Relaxed surfaces of ZnBeS2 (P-4m2)

Miller indices refer to the conventional cell with roughly a = 3.6 Å, c = 5.1 Å. A slab's termination, or an adsorbate's site, needn't be the most stable one. Unless it was free, the lattice is the bulk crystal's, which may come from another functional.

A (112) slab (7 Be, 14 S and 7 Zn atoms), relaxed in r2SCAN+rVV10:
28
Lattice="5.0874 0 0 0 7.2566 0 0 0 25.0208" pbc="T T F"
S 3.94 1.755 6.869
S 3.697 5.646 7.059
Zn 4.811 3.74 7.421
Be 4.806 0.035 7.498
Zn 2.627 1.904 8.767
Be 2.589 5.535 8.84
S 1.321 7.252 8.79
S 1.344 3.816 8.992
S 3.869 5.465 10.589
Zn 0.045 0.134 10.718
Be 0.055 3.743 10.712
S 3.847 2.04 10.773
S 1.329 3.682 12.413
Be 2.598 1.968 12.51
Zn 2.609 5.596 12.51
S 1.329 0.254 12.608
S 3.847 1.896 14.248
Be 0.055 0.193 14.309
Zn 0.045 3.802 14.303
S 3.869 5.727 14.432
S 1.344 0.12 16.029
S 1.321 3.941 16.231
Be 2.589 5.657 16.181
Zn 2.627 2.032 16.254
Be 4.806 3.901 17.522
Zn 4.811 0.196 17.599
S 3.697 5.547 17.962
S 3.94 2.181 18.152

A (100) slab (4 Be, 8 S and 4 Zn atoms), relaxed in r2SCAN+rVV10 with the first 8 atoms held:
16
Lattice="3.5974 0 0 0 5.1745 0 0 0 26.5308" pbc="T T F"
Zn 0 0 10.567
S 1.799 1.434 10.567
Be 1.799 2.587 12.366
S 0 3.74 12.366
Zn 0 0 14.165
S 1.799 1.434 14.165
Be 1.799 2.587 15.963
S 0 3.74 15.963
S 1.799 1.534 6.912
Zn 0 0.322 7.359
Be 1.799 2.574 8.721
S 0 3.734 8.748
S 1.799 1.393 17.727
Zn 0 5.115 17.863
Be 1.799 2.869 19.158
S 0 3.716 19.706
